Relaxed structures from a DFT study of interstitial H next to interstitial O in HfO2 (P21/c)

They can include metastable forms, forms that only their symmetry keeps from distorting, and reference structures, such as a clean host or a free molecule. Many lattices were held, and may come from another functional. Learned potentials proposed many of the starting structures, and made any amorphous part.

A supercell with the defect (1 H, 32 Hf and 65 O atoms, charge -1), relaxed in r2SCAN:
98
Lattice="1.7293 0 -10.4475 9.3624 0 5.2101 -5.1136 -10.3633 0.0068" pbc="T T T"
O -1.334 -8.56 -9.614
Hf 0.384 -2.37 -9.342
Hf -2.477 -10.083 -8.917
H 2.981 -2.185 -8.841
O 4.439 -0.701 -8.74
O -0.781 -6.043 -8.641
O 3.353 -2.858 -8.258
O 0.996 -3.865 -7.958
O 1.077 -9.02 -7.944
O 1.539 -6.539 -7.747
O 1.48 -1.268 -7.719
O -1.75 -9.47 -7.02
Hf -0.002 -5.389 -6.768
O 3.229 -4.625 -6.778
Hf 5.102 -0.192 -6.771
Hf 5.076 -5.447 -6.695
Hf 2.268 -2.807 -6.388
Hf 2.202 -8.003 -6.325
Hf 7.289 -2.816 -6.313
O 3.989 -7.061 -6.054
O -1.215 -6.887 -6.017
O 3.928 -1.651 -6.004
O 0.624 -3.914 -5.363
O 0.614 -9.108 -5.334
O 5.751 -9.143 -5.328
O 5.725 -3.923 -5.333
O 1.117 -6.462 -5.15
O 6.219 -6.439 -5.09
O 6.24 -1.255 -5.101
O 1.122 -1.246 -5.123
O 2.948 -3.408 -4.479
O -2.183 -8.639 -4.397
O 2.914 -8.644 -4.402
O 8.034 -3.457 -4.419
Hf -0.439 -2.375 -4.156
Hf 4.643 -7.572 -4.124
Hf -0.454 -7.548 -4.136
Hf 4.656 -2.351 -4.133
Hf 1.783 -4.944 -3.811
Hf -3.361 -10.151 -3.69
Hf 1.735 -10.139 -3.684
Hf 6.859 -4.957 -3.682
O 3.49 -6.053 -3.472
O -1.633 -6.053 -3.406
O 3.467 -0.871 -3.383
O 8.558 -0.866 -3.42
O 0.192 -3.875 -2.755
O 0.162 -9.02 -2.707
O 5.298 -8.997 -2.71
O 5.309 -3.822 -2.725
O 0.695 -6.506 -2.518
O 5.764 -6.482 -2.469
O 0.674 -1.351 -2.514
O 5.778 -1.316 -2.476
O 2.584 -4.219 -2.072
O -2.631 -9.507 -1.773
O 2.491 -9.47 -1.802
O 7.618 -4.307 -1.805
Hf -0.875 -5.396 -1.521
Hf 4.177 -5.362 -1.521
Hf 4.201 -0.235 -1.486
Hf 9.329 -0.205 -1.524
Hf 1.341 -2.898 -1.172
Hf 1.308 -7.977 -1.081
Hf 6.428 -7.963 -1.075
Hf 6.439 -2.806 -1.079
O -2.049 -6.906 -0.814
O 3.024 -6.876 -0.801
O 2.995 -1.735 -0.782
O 8.147 -1.698 -0.802
O -0.252 -9.109 -0.101
O 4.862 -9.098 -0.106
O -0.208 -3.889 -0.109
O 4.933 -3.929 -0.118
O 0.253 -6.402 0.113
O 5.34 -6.44 0.135
O 5.308 -1.292 0.136
O 0.304 -1.297 0.159
O 2.37 -3.965 0.327
O 2.056 -8.655 0.812
O 7.206 -3.466 0.81
Hf 3.781 -7.563 1.101
Hf -1.297 -7.525 1.094
Hf 3.668 -2.469 1.081
Hf 0.875 -10.184 1.527
Hf 6.007 -4.965 1.525
Hf 0.987 -4.898 1.564
O 7.728 -0.88 1.795
O 2.611 -6.103 1.878
O 4.428 -9.044 2.502
O 4.406 -3.896 2.506
O 4.946 -6.537 2.735
O 4.908 -1.372 2.736
O 1.62 -9.56 3.434
O 6.754 -4.31 3.419
Hf 8.478 -0.242 3.69
Hf 5.579 -7.986 4.137
O 7.31 -1.74 4.416

A supercell with the defect (1 H, 32 Hf and 65 O atoms, charge -1), relaxed in HSE06:
98
Lattice="1.7293 0 -10.4475 9.3624 0 5.2101 -5.1136 -10.3633 0.0068" pbc="T T T"
O -1.324 -8.573 -9.63
Hf 0.382 -2.37 -9.341
Hf -2.474 -10.078 -8.918
H 2.972 -2.18 -8.84
O 4.433 -0.704 -8.726
O -0.791 -6.059 -8.623
O 3.345 -2.85 -8.261
O 1.088 -9.023 -7.951
O 1.002 -3.873 -7.965
O 1.525 -6.542 -7.737
O 1.471 -1.271 -7.709
O -1.743 -9.455 -7.034
Hf -0.005 -5.389 -6.768
O 3.238 -4.619 -6.799
Hf 5.096 -0.192 -6.771
Hf 5.076 -5.45 -6.697
Hf 2.274 -2.813 -6.392
Hf 2.204 -8.005 -6.325
Hf 7.294 -2.815 -6.312
O 3.978 -7.044 -6.039
O -1.224 -6.872 -5.999
O 3.919 -1.642 -5.993
O 0.636 -3.914 -5.368
O 0.625 -9.107 -5.342
O 5.764 -9.14 -5.338
O 5.737 -3.923 -5.342
O 1.108 -6.463 -5.14
O 6.208 -6.441 -5.084
O 6.228 -1.258 -5.091
O 1.107 -1.246 -5.112
O 2.96 -3.426 -4.494
O -2.174 -8.653 -4.413
O 2.926 -8.663 -4.419
O 8.046 -3.474 -4.437
Hf -0.443 -2.374 -4.156
Hf 4.638 -7.571 -4.125
Hf -0.459 -7.547 -4.135
Hf 4.651 -2.352 -4.133
Hf 1.787 -4.943 -3.808
Hf -3.356 -10.15 -3.69
Hf 1.741 -10.141 -3.683
Hf 6.865 -4.957 -3.683
O 3.479 -6.069 -3.454
O -1.643 -6.067 -3.39
O 3.456 -0.887 -3.369
O 8.547 -0.886 -3.4
O 0.206 -3.876 -2.762
O 0.175 -9.024 -2.716
O 5.308 -8.998 -2.719
O 5.319 -3.825 -2.734
O 0.681 -6.508 -2.508
O 5.756 -6.481 -2.463
O 0.663 -1.35 -2.505
O 5.767 -1.316 -2.468
O 2.591 -4.213 -2.074
O -2.619 -9.492 -1.788
O 2.5 -9.459 -1.817
O 7.626 -4.292 -1.823
Hf -0.879 -5.397 -1.521
Hf 4.176 -5.366 -1.523
Hf 4.197 -0.236 -1.486
Hf 9.325 -0.208 -1.522
Hf 1.348 -2.898 -1.172
Hf 1.314 -7.98 -1.082
Hf 6.433 -7.962 -1.075
Hf 6.442 -2.809 -1.08
O -2.059 -6.887 -0.796
O 3.019 -6.868 -0.789
O 2.986 -1.722 -0.768
O 8.135 -1.685 -0.784
O -0.24 -9.108 -0.109
O 4.874 -9.097 -0.114
O -0.198 -3.886 -0.119
O 4.939 -3.93 -0.127
O 0.244 -6.404 0.12
O 5.332 -6.443 0.141
O 5.297 -1.292 0.144
O 0.292 -1.295 0.173
O 2.369 -3.953 0.33
O 2.067 -8.669 0.795
O 7.216 -3.483 0.791
Hf 3.778 -7.563 1.098
Hf -1.299 -7.522 1.096
Hf 3.665 -2.462 1.083
Hf 0.879 -10.182 1.527
Hf 6.01 -4.964 1.524
Hf 0.994 -4.894 1.562
O 7.717 -0.897 1.813
O 2.608 -6.111 1.882
O 4.439 -9.046 2.493
O 4.417 -3.893 2.497
O 4.937 -6.537 2.741
O 4.9 -1.367 2.748
O 1.633 -9.541 3.415
O 6.764 -4.293 3.4
Hf 8.474 -0.241 3.69
Hf 5.585 -7.986 4.136
O 7.301 -1.722 4.436

A supercell with the defect (1 H, 32 Hf and 65 O atoms, charge -1), relaxed in PBEsol:
98
Lattice="1.7293 0 -10.4475 9.3624 0 5.2101 -5.1136 -10.3633 0.0068" pbc="T T T"
O -1.331 -8.561 -9.616
Hf 0.386 -2.366 -9.34
Hf -2.479 -10.078 -8.915
H 2.97 -2.168 -8.853
O 4.435 -0.702 -8.735
O -0.782 -6.044 -8.639
O 3.349 -2.856 -8.262
O 0.994 -3.865 -7.957
O 1.077 -9.019 -7.943
O 1.541 -6.538 -7.747
O 1.481 -1.27 -7.722
O -1.747 -9.47 -7.02
Hf 0.001 -5.394 -6.767
O 3.232 -4.623 -6.784
Hf 5.105 -0.197 -6.77
Hf 5.08 -5.45 -6.696
Hf 2.266 -2.811 -6.391
Hf 2.201 -8.007 -6.325
Hf 7.287 -2.821 -6.314
O 3.987 -7.058 -6.052
O -1.217 -6.887 -6.015
O 3.927 -1.652 -6.003
O 0.624 -3.913 -5.363
O 0.615 -9.108 -5.332
O 5.751 -9.143 -5.327
O 5.726 -3.925 -5.33
O 1.116 -6.462 -5.152
O 6.22 -6.44 -5.092
O 6.239 -1.254 -5.103
O 1.121 -1.245 -5.125
O 2.953 -3.412 -4.482
O -2.181 -8.639 -4.398
O 2.917 -8.644 -4.404
O 8.036 -3.457 -4.42
Hf -0.436 -2.37 -4.156
Hf 4.645 -7.566 -4.122
Hf -0.452 -7.544 -4.135
Hf 4.658 -2.348 -4.132
Hf 1.78 -4.939 -3.811
Hf -3.363 -10.147 -3.69
Hf 1.733 -10.134 -3.684
Hf 6.858 -4.953 -3.682
O 3.486 -6.055 -3.466
O -1.636 -6.053 -3.405
O 3.464 -0.873 -3.382
O 8.556 -0.867 -3.418
O 0.194 -3.876 -2.756
O 0.162 -9.021 -2.706
O 5.299 -8.997 -2.707
O 5.309 -3.822 -2.722
O 0.694 -6.508 -2.52
O 5.763 -6.483 -2.471
O 0.674 -1.352 -2.515
O 5.778 -1.318 -2.478
O 2.587 -4.218 -2.071
O -2.628 -9.507 -1.776
O 2.493 -9.471 -1.803
O 7.619 -4.309 -1.806
Hf -0.873 -5.402 -1.521
Hf 4.179 -5.368 -1.52
Hf 4.203 -0.241 -1.486
Hf 9.329 -0.209 -1.522
Hf 1.34 -2.903 -1.17
Hf 1.305 -7.982 -1.082
Hf 6.427 -7.967 -1.075
Hf 6.437 -2.812 -1.079
O -2.052 -6.906 -0.814
O 3.022 -6.878 -0.799
O 2.991 -1.733 -0.779
O 8.144 -1.699 -0.801
O -0.251 -9.111 -0.1
O 4.863 -9.099 -0.103
O -0.206 -3.89 -0.108
O 4.931 -3.93 -0.115
O 0.253 -6.402 0.11
O 5.34 -6.439 0.132
O 5.305 -1.293 0.135
O 0.305 -1.297 0.161
O 2.374 -3.964 0.327
O 2.058 -8.655 0.811
O 7.209 -3.466 0.808
Hf 3.783 -7.558 1.101
Hf -1.294 -7.52 1.094
Hf 3.666 -2.465 1.084
Hf 0.872 -10.18 1.526
Hf 6.005 -4.96 1.525
Hf 0.986 -4.891 1.565
O 7.727 -0.879 1.796
O 2.611 -6.101 1.876
O 4.429 -9.044 2.504
O 4.409 -3.895 2.51
O 4.945 -6.538 2.732
O 4.907 -1.373 2.734
O 1.622 -9.56 3.432
O 6.758 -4.309 3.418
Hf 8.48 -0.247 3.692
Hf 5.576 -7.991 4.136
O 7.309 -1.741 4.418

A supercell with the defect (1 H, 32 Hf and 65 O atoms, charge -1), relaxed in RPBE:
98
Lattice="1.7293 0 -10.4475 9.3624 0 5.2101 -5.1136 -10.3633 0.0068" pbc="T T T"
O -1.358 -8.528 -9.58
Hf 0.385 -2.367 -9.344
Hf -2.477 -10.091 -8.913
H 2.98 -2.191 -8.842
O -0.759 -6.008 -8.676
O 3.37 -2.859 -8.253
O 1.064 -9.014 -7.936
O 0.985 -3.854 -7.949
O 1.555 -6.54 -7.76
O 1.49 -1.267 -7.728
O -1.765 -9.501 -6.994
Hf 0 -5.391 -6.77
Hf 5.109 -0.194 -6.772
Hf 5.072 -5.443 -6.693
O 3.206 -4.641 -6.741
Hf 2.261 -2.802 -6.381
Hf 2.203 -8.001 -6.326
Hf 7.285 -2.818 -6.314
O 4.016 -7.098 -6.087
O -1.197 -6.918 -6.05
O 3.941 -1.664 -6.014
O 0.606 -3.915 -5.356
O 5.736 -9.154 -5.315
O 0.6 -9.111 -5.326
O 5.708 -3.922 -5.322
O 1.127 -6.462 -5.163
O 6.234 -6.434 -5.1
O 1.138 -1.242 -5.133
O 6.257 -1.249 -5.114
O 2.928 -3.375 -4.452
O -2.202 -8.61 -4.368
O 2.892 -8.604 -4.371
O 8.011 -3.422 -4.386
Hf -0.435 -2.374 -4.156
Hf 4.65 -7.573 -4.124
Hf -0.45 -7.549 -4.137
Hf 4.661 -2.347 -4.131
Hf 1.782 -4.945 -3.818
Hf -3.366 -10.15 -3.687
Hf 1.73 -10.135 -3.685
Hf 6.855 -4.956 -3.681
O 3.517 -6.021 -3.509
O 8.58 -0.827 -3.457
O -1.614 -6.024 -3.438
O 3.484 -0.839 -3.406
O 0.144 -9.014 -2.697
O 5.284 -8.994 -2.698
O 0.175 -3.874 -2.748
O 5.297 -3.817 -2.713
O 0.716 -6.505 -2.53
O 5.778 -6.486 -2.478
O 0.687 -1.354 -2.522
O 5.795 -1.317 -2.486
O 2.577 -4.23 -2.068
O 2.47 -9.497 -1.772
O 7.6 -4.338 -1.774
O -2.654 -9.537 -1.74
Hf -0.872 -5.398 -1.522
Hf 4.181 -5.36 -1.524
Hf 4.203 -0.234 -1.485
Hf 9.33 -0.2 -1.524
Hf 1.334 -2.902 -1.169
Hf 1.302 -7.975 -1.08
Hf 6.425 -7.965 -1.074
Hf 6.438 -2.805 -1.078
O -2.029 -6.943 -0.849
O 3.036 -6.895 -0.826
O 3.01 -1.756 -0.806
O 8.168 -1.728 -0.835
O -0.266 -9.112 -0.091
O 4.845 -9.101 -0.095
O -0.223 -3.896 -0.096
O 4.926 -3.93 -0.109
O 0.265 -6.399 0.104
O 5.351 -6.436 0.125
O 5.323 -1.29 0.126
O 0.324 -1.303 0.15
O 2.374 -3.985 0.322
O 2.036 -8.627 0.841
O 7.187 -3.433 0.845
Hf 3.781 -7.56 1.103
Hf -1.296 -7.527 1.091
Hf 3.671 -2.474 1.077
Hf 0.871 -10.185 1.527
Hf 6.004 -4.966 1.527
Hf 0.976 -4.9 1.567
O 2.728 -0.683 1.677
O 7.749 -0.845 1.762
O 2.614 -6.09 1.87
O 4.411 -9.039 2.514
O 4.393 -3.897 2.517
O 4.958 -6.538 2.724
O 4.919 -1.382 2.72
O 1.594 -9.599 3.469
O 6.735 -4.345 3.454
Hf 8.481 -0.244 3.691
Hf 5.571 -7.986 4.138
O 7.332 -1.777 4.381
